Relaxed structures from a DFT study of the etch step (*N)2(*NH)Si(NH2) + HF(g) → (*N)(*NH)SiF(NH2) + *NH (HF breaking the Si-N back bond (to *N)) on β-Si3N4(0001) with 6.0 NH2 and 6.0 NH per nm²

They can include metastable forms and reference structures, such as a clean host or a free molecule. Learned potentials proposed many of the starting structures, and made any amorphous part.

A slab (FH46N69Si45), relaxed in r2SCAN+rVV10 with the first 60 atoms held:
161
Lattice="13.1581 0 0 -6.5791 11.3953 0 0 0 25" pbc="T T F"
H 10.907 0.976 6
H 6.859 1.361 6
H 1.971 1.461 6
H 4.328 4.775 6
H 0.28 5.159 6
H 8.55 5.26 6
H -2.251 8.573 6
H 6.859 8.958 6
H 1.971 9.058 6
H 4.546 1.866 6.36
H -0.657 2.727 6.36
H 9.269 3.005 6.359
H -2.033 5.664 6.36
H 5.922 6.525 6.36
H 2.689 6.803 6.359
H 4.546 9.463 6.36
H -0.657 10.323 6.36
H -3.89 10.602 6.359
N 8.772 0 7.197
Si 10.487 0.212 7.197
Si 7.731 1.379 7.197
Si 1.52 2.207 7.197
N -0.203 2.392 7.197
N 4.609 2.426 7.197
N 8.752 2.779 7.197
N 2.193 3.798 7.197
Si 3.908 4.011 7.197
Si 1.152 5.177 7.197
Si 8.099 6.006 7.197
N -1.97 6.225 7.197
N 6.376 6.191 7.197
N 2.173 6.577 7.197
N -4.386 7.597 7.197
Si -2.672 7.809 7.197
Si 7.731 8.975 7.197
Si 1.52 9.804 7.197
N -0.203 9.989 7.197
N 4.609 10.023 7.197
N -4.406 10.375 7.197
N 4.386 0 8.649
N 10.985 1.02 8.649
N 1.97 1.372 8.649
N 6.783 1.406 8.649
Si 5.059 1.591 8.649
Si -1.152 2.42 8.649
Si 9.251 3.586 8.649
N -2.193 3.799 8.649
N 4.406 4.818 8.649
N 0.203 5.205 8.649
N 8.549 5.171 8.649
Si -1.52 5.389 8.649
Si 5.427 6.218 8.649
Si 2.672 7.384 8.649
N 4.386 7.597 8.649
N -2.173 8.617 8.649
N 1.97 8.969 8.649
N 6.782 9.003 8.649
Si 5.059 9.188 8.649
Si -1.152 10.017 8.649
Si -3.908 11.183 8.649
N 8.775 -0.001 10.129
Si 10.495 0.2 10.103
Si 7.741 1.388 10.101
Si 1.507 2.211 10.093
N -0.219 2.388 10.098
N 4.614 2.414 10.099
N 8.76 2.793 10.096
N 2.191 3.799 10.115
Si 3.91 4.004 10.101
Si 1.159 5.19 10.101
Si 8.085 6.006 10.102
N -1.964 6.21 10.095
N 6.36 6.191 10.096
N 2.18 6.592 10.095
N -4.387 7.596 10.129
Si -2.666 7.795 10.101
Si 7.737 8.986 10.102
Si 1.508 9.804 10.102
N -0.218 9.988 10.095
N 4.619 10.01 10.096
N -4.398 10.387 10.094
N 1.964 1.377 11.542
N 10.988 1.002 11.56
N 6.798 1.404 11.556
Si 5.078 1.582 11.551
Si -1.16 2.404 11.563
Si 9.25 3.605 11.556
N 4.398 4.812 11.55
N 0.216 5.217 11.552
N 8.534 5.177 11.557
Si -1.5 5.387 11.559
Si 5.415 6.206 11.557
Si 2.666 7.399 11.559
N -2.172 8.599 11.555
N 1.953 8.975 11.556
N 6.795 9.018 11.557
Si 5.075 9.185 11.558
Si -1.163 10 11.553
Si -3.91 11.194 11.554
N -2.188 3.797 11.656
N 4.386 7.598 11.652
N -2.191 11.391 11.651
N 4.586 2.472 12.924
N 8.748 2.731 12.938
N 6.418 6.202 12.942
N -2.005 6.256 12.94
N 2.161 6.535 12.942
N -0.157 10.009 12.937
N 4.563 10.052 12.941
N -4.408 10.326 12.94
Si 10.475 0.227 13.025
Si 7.732 1.363 13.014
Si 1.545 2.231 12.984
N -0.153 2.398 12.953
Si 3.9 4.035 13.021
Si 1.141 5.164 13.022
Si 8.115 6.006 13.023
Si -2.682 7.821 13.018
Si 7.721 8.96 13.021
Si 1.538 9.799 13.022
N 2.2 3.804 13.113
N 8.77 7.598 13.181
N 2.188 11.39 13.183
H 9.504 2.682 13.621
H -0.47 3.106 13.618
H -2.394 5.624 13.638
H 2.905 6.498 13.637
H 6.07 6.864 13.635
H 4.149 9.416 13.623
H -3.654 10.267 13.625
H -0.538 10.629 13.646
H 4.744 1.955 13.777
N 10.893 1.137 14.43
N 0.174 5.037 14.434
N 8.686 5.184 14.43
N -2.244 8.725 14.431
N 6.723 8.89 14.429
N 2.095 8.978 14.433
N 1.944 1.428 14.503
N 6.75 1.352 14.457
N 4.297 4.882 14.461
H 1.417 0.567 14.614
H 2.92 1.158 14.569
H 11.858 1.39 14.581
H 8.395 4.229 14.576
H 1.788 8.029 14.592
H -1.256 8.864 14.589
H 6.046 9.626 14.569
H 5.256 5.109 14.672
H -0.476 5.771 14.666
H 6.414 2.256 14.766
H 7.218 0.902 15.233
H 0.643 4.647 15.245
H 10.443 0.849 15.286
H 3.764 4.605 15.276
H 8.645 5.721 15.285
H -2.696 8.395 15.273
H 7.207 8.659 15.285
H 2.09 9.521 15.284
H 1.834 2.503 15.598
F 1.847 3.253 16.264

A slab (FH46N69Si45), relaxed in r2SCAN+rVV10 with the first 60 atoms held:
161
Lattice="13.1581 0 0 -6.5791 11.3953 0 0 0 25" pbc="T T F"
H 10.907 0.976 6
H 6.859 1.361 6
H 1.971 1.461 6
H 4.328 4.775 6
H 0.28 5.159 6
H 8.55 5.26 6
H -2.251 8.573 6
H 6.859 8.958 6
H 1.971 9.058 6
H 4.546 1.866 6.36
H -0.657 2.727 6.36
H 9.269 3.005 6.359
H -2.033 5.664 6.36
H 5.922 6.525 6.36
H 2.689 6.803 6.359
H 4.546 9.463 6.36
H -0.657 10.323 6.36
H -3.89 10.602 6.359
N 8.772 0 7.197
Si 10.487 0.212 7.197
Si 7.731 1.379 7.197
Si 1.52 2.207 7.197
N -0.203 2.392 7.197
N 4.609 2.426 7.197
N 8.752 2.779 7.197
N 2.193 3.798 7.197
Si 3.908 4.011 7.197
Si 1.152 5.177 7.197
Si 8.099 6.006 7.197
N -1.97 6.225 7.197
N 6.376 6.191 7.197
N 2.173 6.577 7.197
N -4.386 7.597 7.197
Si -2.672 7.809 7.197
Si 7.731 8.975 7.197
Si 1.52 9.804 7.197
N -0.203 9.989 7.197
N 4.609 10.023 7.197
N -4.406 10.375 7.197
N 4.386 0 8.649
N 10.985 1.02 8.649
N 1.97 1.372 8.649
N 6.783 1.406 8.649
Si 5.059 1.591 8.649
Si -1.152 2.42 8.649
Si 9.251 3.586 8.649
N -2.193 3.799 8.649
N 4.406 4.818 8.649
N 0.203 5.205 8.649
N 8.549 5.171 8.649
Si -1.52 5.389 8.649
Si 5.427 6.218 8.649
Si 2.672 7.384 8.649
N 4.386 7.597 8.649
N -2.173 8.617 8.649
N 1.97 8.969 8.649
N 6.782 9.003 8.649
Si 5.059 9.188 8.649
Si -1.152 10.017 8.649
Si -3.908 11.183 8.649
N 8.772 0 10.132
Si 10.493 0.201 10.103
Si 7.738 1.39 10.103
Si 1.505 2.207 10.104
N -0.219 2.392 10.094
N 4.617 2.413 10.094
N 8.76 2.791 10.093
Si 3.916 3.998 10.104
Si 1.159 5.19 10.104
Si 8.085 6.006 10.102
N -1.959 6.212 10.093
N 6.359 6.187 10.093
N 2.181 6.59 10.094
N -4.386 7.597 10.131
Si -2.664 7.797 10.102
Si 7.738 8.988 10.102
Si 1.506 9.804 10.102
N -0.218 9.989 10.093
N 4.617 10.01 10.093
N -4.4 10.392 10.093
N 2.193 3.798 10.153
N 4.388 -0.001 11.645
N 10.993 1.002 11.557
N 1.953 1.379 11.561
N 6.794 1.422 11.557
Si 5.075 1.585 11.555
Si -1.164 2.409 11.555
Si 9.245 3.6 11.555
N 10.964 3.797 11.645
N 4.408 4.8 11.561
N 0.218 5.215 11.561
N 8.531 5.173 11.554
Si -1.507 5.383 11.554
Si 5.415 6.21 11.554
Si 2.668 7.401 11.555
N 4.386 7.598 11.645
N -2.166 8.6 11.554
N 1.95 8.971 11.557
N 6.794 9.018 11.554
Si 5.075 9.186 11.555
Si -1.161 10.004 11.555
Si -3.909 11.197 11.554
N -0.153 2.436 12.932
N 4.546 2.448 12.931
N 8.754 2.723 12.936
N -2.034 6.249 12.926
N 6.429 6.234 12.926
N 2.186 6.511 12.931
N -0.156 10.018 12.936
N 4.561 10.049 12.937
N -4.395 10.308 12.926
Si 10.477 0.228 13.022
Si 7.722 1.363 13.022
Si 1.531 2.182 13.035
Si 3.924 4.033 13.035
Si 1.124 5.18 13.035
Si 8.12 6.008 13.017
Si -2.684 7.826 13.017
Si 7.722 8.956 13.017
Si 1.538 9.805 13.022
N 8.772 0 13.184
N -4.386 7.597 13.183
N 2.193 3.798 13.3
H 4.141 1.815 13.621
H 9.509 2.683 13.62
H -0.499 3.103 13.621
H -2.452 5.617 13.608
H 2.937 6.477 13.62
H 6.09 6.912 13.609
H 4.147 9.416 13.62
H -3.638 10.262 13.608
H -0.498 10.692 13.62
N 10.92 1.131 14.425
N 2.077 1.316 14.414
N 6.719 1.294 14.425
N 4.401 4.939 14.414
N 0.102 5.14 14.414
N 8.673 5.174 14.423
N -2.238 8.723 14.423
N 6.723 8.894 14.423
N 2.099 8.97 14.425
H 1.792 0.351 14.486
H 5.379 5.175 14.487
H -0.592 5.869 14.486
H 11.898 1.333 14.572
H 6.054 2.04 14.572
H 8.361 4.223 14.56
H 1.785 8.022 14.572
H -1.258 8.927 14.56
H 6.056 9.64 14.56
H 2.193 3.798 14.891
H 10.473 0.831 15.28
H 7.202 1.058 15.28
H 2.039 1.797 15.302
H 4.003 4.665 15.302
H 0.537 4.933 15.303
H 8.621 5.708 15.279
H -2.674 8.41 15.279
H 7.212 8.673 15.279
H 2.062 9.506 15.28
F 2.193 3.797 15.892
